Relaxed structures: I4/mmm ZrH2(112) on Fm-3m NdTe(100)

6 cells of ZrH2(112) on 5 of NdTe(100), with [11-1] along [01-3]; the film is strained by +1.0% and +0.3% in the plane and −0.8% along its normal. The learned potential PET-MAD placed the film on the substrate, for up to three pairs of terminations. DFT then relaxed up to 6 Å on each side of the interface, with the rest of the substrate held and the rest of the film rigid, and the same atoms of each slab alone.

The interface (84 H, 20 Nd, 20 Te and 42 Zr atoms), relaxed in r2SCAN+rVV10:
166
Lattice="4.4823 8.9645 0 -8.9645 4.4823 0 0 0 35.84" pbc="T T F"
Te -8.961 4.481 6.604
Te -4.478 4.481 6.604
Te 0.004 4.481 6.604
Te -4.478 8.964 6.604
Te 0.004 8.964 6.604
Nd -2.237 2.242 7.058
Nd -6.719 6.724 7.058
Nd -2.237 6.724 7.058
Nd 2.246 6.724 7.058
Nd -2.237 11.206 7.058
Nd -4.482 4.479 9.971
Nd 0 4.479 9.971
Nd -4.482 8.961 9.971
Nd 0 8.961 9.971
Nd -4.482 13.443 9.971
Te -2.24 2.238 10.151
Te -6.722 6.72 10.151
Te -2.24 6.72 10.151
Te 2.242 6.72 10.151
Te -2.24 11.202 10.151
Te -4.477 8.97 13.132
Nd -2.235 2.252 13.208
Te 0.015 4.496 13.195
Te -0.006 8.969 13.202
Te 0.009 0.018 13.341
Te -4.485 4.483 13.334
Nd 2.233 6.738 13.345
Nd -2.222 6.723 13.352
Nd -6.694 6.762 13.426
Nd -2.267 11.187 13.416
Nd -4.481 8.994 16.24
Te -2.235 2.257 16.259
Nd 0.12 4.27 16.376
Nd -0.107 9.204 16.383
Te 2.112 6.723 16.49
Te -2.091 6.767 16.505
Te -6.627 6.567 16.616
Te -2.322 11.412 16.608
Nd -4.194 4.541 16.845
Nd 4.205 8.96 16.927
H -0.379 3.346 18.973
H -2.685 4.342 18.998
H -4.826 5.431 19.01
H 2.72 9.205 19.023
H 0.393 10.21 18.993
H -4.074 12.572 19.048
Zr -2.215 2.317 19.127
Zr -6.668 4.534 19.127
H -3.373 8.463 19.1
H -5.572 9.54 19.092
Zr -0.824 5.373 19.338
H 1.036 6.198 19.268
H -1 7.387 19.266
Zr -5.205 7.535 19.274
Zr -3.719 10.495 19.261
H -6.964 6.513 19.36
Zr 0.875 8.245 19.387
H -1.962 11.471 19.355
Zr 0.701 2.617 20.734
Zr -3.8 4.792 20.725
H -1.14 1.684 20.768
H -3.375 2.764 20.769
H -5.641 3.877 20.817
H 0.344 4.649 20.831
H -7.832 5.044 20.797
Zr 2.239 5.561 20.801
H -4.101 6.865 20.832
Zr -2.269 7.864 20.812
H -6.4 8.014 20.826
Zr 3.778 8.617 20.759
H -2.607 9.884 20.827
Zr -0.737 10.805 20.761
H -4.892 11.015 20.835
H -2.013 5.797 20.872
H 1.984 7.597 20.899
H -0.392 8.777 20.863
H -7.191 6.42 22.446
Zr -2.309 2.112 22.499
H -0.446 3.045 22.465
H -2.721 4.164 22.45
Zr -6.792 4.369 22.507
Zr -0.839 5.104 22.507
H -4.919 5.276 22.45
H 1.049 6.022 22.481
H -1.198 7.167 22.483
Zr -5.311 7.333 22.506
Zr 0.697 8.1 22.517
H -3.444 8.276 22.49
H 2.578 9.026 22.464
H -5.669 9.398 22.485
H 0.303 10.146 22.483
Zr -3.797 10.353 22.519
H -1.924 11.269 22.456
H -4.181 12.399 22.463
H -1.254 1.421 24.13
Zr 0.609 2.358 24.13
H -3.506 2.547 24.13
H -5.736 3.662 24.13
H 0.24 4.409 24.13
Zr -3.874 4.599 24.13
H -7.988 4.788 24.13
Zr 2.103 5.346 24.13
H -2.012 5.535 24.13
H -4.242 6.65 24.13
H 1.734 7.397 24.13
Zr -2.379 7.588 24.13
H -6.494 7.776 24.13
Zr 3.597 8.335 24.13
H -0.518 8.523 24.13
H -2.748 9.638 24.13
Zr -0.885 10.576 24.13
H -5 10.764 24.13
Zr -2.434 1.877 25.744
Zr -6.916 4.119 25.744
Zr -0.94 4.865 25.744
Zr -5.422 7.107 25.744
Zr 0.554 7.854 25.744
Zr -3.928 10.095 25.744
H -0.547 2.807 25.768
H -2.822 3.944 25.769
H -5.029 5.048 25.768
H 0.947 5.795 25.768
H -7.305 6.185 25.769
H -1.328 6.932 25.769
H -3.535 8.037 25.768
H 2.441 8.784 25.768
H -5.81 9.173 25.769
H 0.166 9.92 25.769
H -2.041 11.025 25.768
H -4.316 12.161 25.769
H -1.295 1.196 27.351
H -3.66 2.376 27.351
H -5.777 3.437 27.351
H 0.199 4.184 27.351
H -8.143 4.617 27.351
H -2.166 5.364 27.351
H -4.283 6.426 27.351
H 1.693 7.173 27.351
H -6.649 7.605 27.351
H -0.672 8.352 27.351
H -2.789 9.414 27.351
H -5.155 10.593 27.351
Zr 0.513 2.164 27.494
Zr -3.969 4.405 27.494
Zr 2.007 5.152 27.494
Zr -2.475 7.393 27.494
Zr 3.501 8.14 27.494
Zr -0.981 10.382 27.494
Zr -2.509 1.724 28.762
Zr -6.991 3.966 28.762
Zr -1.015 4.713 28.762
Zr -5.497 6.954 28.762
Zr 0.479 7.701 28.762
Zr -4.003 9.942 28.762
H -0.694 2.704 29.177
H -2.811 3.764 29.174
H -5.176 4.945 29.177
H 0.8 5.692 29.177
H -7.293 6.005 29.174
H -1.317 6.752 29.174
H -3.682 7.933 29.177
H 2.294 8.681 29.177
H -5.799 8.993 29.174
H 0.177 9.74 29.174
H -2.188 10.922 29.177
H -4.305 11.982 29.174

The strained slab of I4/mmm ZrH2(112) alone (84 H and 42 Zr atoms), relaxed in r2SCAN+rVV10:
126
Lattice="4.4823 8.9645 0 -8.9645 4.4823 0 0 0 24" pbc="T T F"
H -0.424 3.233 6.988
H -2.55 4.296 6.987
H -4.906 5.473 6.987
H 1.07 6.221 6.987
H -7.032 6.537 6.987
H -1.056 7.284 6.987
H -3.412 8.462 6.987
H 2.565 9.209 6.987
H -5.538 9.525 6.987
H 0.438 10.272 6.987
H -1.918 11.45 6.987
H -4.044 12.513 6.987
Zr -2.229 2.279 7.312
Zr -6.712 4.519 7.312
Zr -0.735 5.267 7.312
Zr -5.218 7.508 7.312
Zr 0.759 8.255 7.312
Zr -3.724 10.496 7.312
Zr 0.735 2.605 8.611
Zr -3.747 4.846 8.611
Zr 2.229 5.593 8.611
Zr -2.253 7.834 8.611
Zr 3.723 8.581 8.611
Zr -0.759 10.822 8.611
H -1.076 1.643 8.758
H -3.43 2.82 8.757
H -5.558 3.884 8.757
H 0.418 4.631 8.757
H -7.912 5.061 8.757
H -1.936 5.808 8.757
H -4.064 6.872 8.757
H 1.912 7.62 8.757
H -6.418 8.049 8.757
H -0.442 8.796 8.757
H -2.57 9.861 8.757
H -4.924 11.037 8.757
H -0.394 3.09 10.348
H -2.682 4.234 10.348
H -4.876 5.331 10.348
H 1.1 6.078 10.348
H -7.164 6.475 10.348
H -1.188 7.222 10.348
H -3.382 8.319 10.348
H 2.594 9.066 10.348
H -5.67 9.463 10.348
H 0.306 10.21 10.348
H -1.888 11.308 10.348
H -4.176 12.451 10.348
Zr -2.285 2.168 10.381
Zr -6.768 4.409 10.381
Zr -0.791 5.156 10.381
Zr -5.273 7.397 10.381
Zr 0.703 8.144 10.381
Zr -3.779 10.385 10.381
H -1.195 1.534 12.006
Zr 0.668 2.472 12.006
H -3.447 2.66 12.006
H -5.677 3.775 12.006
H 0.299 4.522 12.006
Zr -3.814 4.713 12.006
H -7.929 4.901 12.006
Zr 2.162 5.46 12.006
H -1.952 5.649 12.006
H -4.183 6.763 12.006
H 1.793 7.51 12.006
Zr -2.32 7.701 12.006
H -6.435 7.89 12.006
Zr 3.656 8.448 12.006
H -0.458 8.637 12.006
H -2.689 9.752 12.006
Zr -0.826 10.689 12.006
H -4.941 10.878 12.006
Zr -2.374 1.991 13.621
H -0.488 2.921 13.644
H -2.763 4.057 13.645
Zr -6.857 4.232 13.621
Zr -0.88 4.979 13.621
H -4.97 5.162 13.644
H 1.006 5.909 13.644
H -7.245 6.298 13.645
H -1.269 7.045 13.645
Zr -5.362 7.22 13.621
Zr 0.614 7.967 13.621
H -3.476 8.15 13.644
H 2.5 8.897 13.644
H -5.751 9.286 13.645
H 0.225 10.034 13.645
Zr -3.868 10.208 13.621
H -1.982 11.138 13.644
H -4.257 12.275 13.645
H -1.236 1.31 15.227
H -3.601 2.489 15.227
H -5.718 3.551 15.227
H 0.258 4.298 15.227
H -8.083 4.73 15.227
H -2.107 5.477 15.227
H -4.224 6.539 15.227
H 1.752 7.286 15.227
H -6.589 7.718 15.227
H -0.613 8.465 15.227
H -2.73 9.527 15.227
H -5.095 10.706 15.227
Zr 0.572 2.277 15.371
Zr -3.91 4.519 15.371
Zr 2.066 5.266 15.371
Zr -2.416 7.507 15.371
Zr 3.56 8.254 15.371
Zr -0.922 10.495 15.371
Zr -2.45 1.838 16.638
Zr -6.932 4.079 16.638
Zr -0.956 4.826 16.638
Zr -5.438 7.067 16.638
Zr 0.539 7.814 16.638
Zr -3.944 10.055 16.638
H -0.635 2.817 17.054
H -2.751 3.877 17.05
H -5.117 5.059 17.054
H 0.859 5.806 17.054
H -7.234 6.118 17.05
H -1.257 6.865 17.05
H -3.623 8.047 17.054
H 2.353 8.794 17.054
H -5.74 9.107 17.05
H 0.237 9.854 17.05
H -2.129 11.035 17.054
H -4.246 12.095 17.05
